Relaxed structures: P63/mmc V2GaC(0001) on Fm-3m Al(111)

1 cell of V2GaC(0001) on 1 of Al(111), with [1-210] along [10-1]; the film is strained by −3.4% and −3.4% in the plane and +2.7% along its normal. The learned potential PET-MAD placed the film on the substrate, for up to three pairs of terminations. DFT then relaxed up to 6 Å on each side of the interface, with the rest of the substrate held and the rest of the film rigid, and the same atoms of each slab alone.

The interface (6 Al, 2 C, 2 Ga and 4 V atoms), relaxed in r2SCAN+rVV10:
14
Lattice="2.8127 0 0 -1.4063 2.4359 0 0 0 38.4" pbc="T T F"
Al 1.405 0.803 6.904
Al 0.002 1.62 9.223
Al 0 0 11.519
Al 1.406 0.812 13.816
Al 0.003 1.62 16.094
Al 1.398 2.435 18.426
V 1.399 0.81 20.566
C -0.007 1.622 21.715
V 1.399 2.433 22.866
Ga 1.398 0.809 24.987
V 1.398 2.434 27.108
C -0.009 1.621 28.258
V 1.399 0.81 29.392
Ga 1.393 2.435 31.536

The strained slab of P63/mmc V2GaC(0001) alone (2 C, 2 Ga and 4 V atoms), relaxed in r2SCAN+rVV10:
8
Lattice="2.8127 0 0 -1.4063 2.4359 0 0 0 24" pbc="T T F"
V 1.402 0.801 6.551
C -0.003 1.612 7.627
V 1.406 2.423 8.791
Ga 1.403 0.801 10.931
V 1.404 2.423 13.054
C -0.002 1.611 14.204
V 1.405 0.8 15.338
Ga 1.4 2.424 17.482
